Relaxed crystal structures

Tl3O4 (Fd-3m), relaxed in r2SCAN:
{"group": "Fd-3m", "origin": 2, "cell": {"a": 9.663}, "sites": [["Tl", "8a", 0.125, 0.125, 0.125], ["Tl", "16d", 0.5, 0.5, 0.5], ["O", "32e", 0.2624, 0.2624, 0.2624]]}

Ti3H4 (Fd-3m), relaxed in r2SCAN:
{"group": "Fd-3m", "origin": 2, "cell": {"a": 7.914}, "sites": [["Ti", "8a", 0.125, 0.125, 0.125], ["Ti", "16d", 0.5, 0.5, 0.5], ["H", "32e", 0.2628, 0.2628, 0.2628]]}

V3H4 (Fd-3m), relaxed in r2SCAN:
{"group": "Fd-3m", "origin": 2, "cell": {"a": 7.53}, "sites": [["V", "8a", 0.125, 0.125, 0.125], ["V", "16d", 0.5, 0.5, 0.5], ["H", "32e", 0.2612, 0.2612, 0.2612]]}

Tl3O4 (Fd-3m), relaxed in PBEsol:
{"group": "Fd-3m", "origin": 2, "cell": {"a": 9.648}, "sites": [["Tl", "8a", 0.125, 0.125, 0.125], ["Tl", "16d", 0.5, 0.5, 0.5], ["O", "32e", 0.2621, 0.2621, 0.2621]]}

In3Se4 (Fd-3m), relaxed in r2SCAN:
{"group": "Fd-3m", "origin": 2, "cell": {"a": 11.577}, "sites": [["In", "8a", 0.125, 0.125, 0.125], ["In", "16d", 0.5, 0.5, 0.5], ["Se", "32e", 0.2582, 0.2582, 0.2582]]}
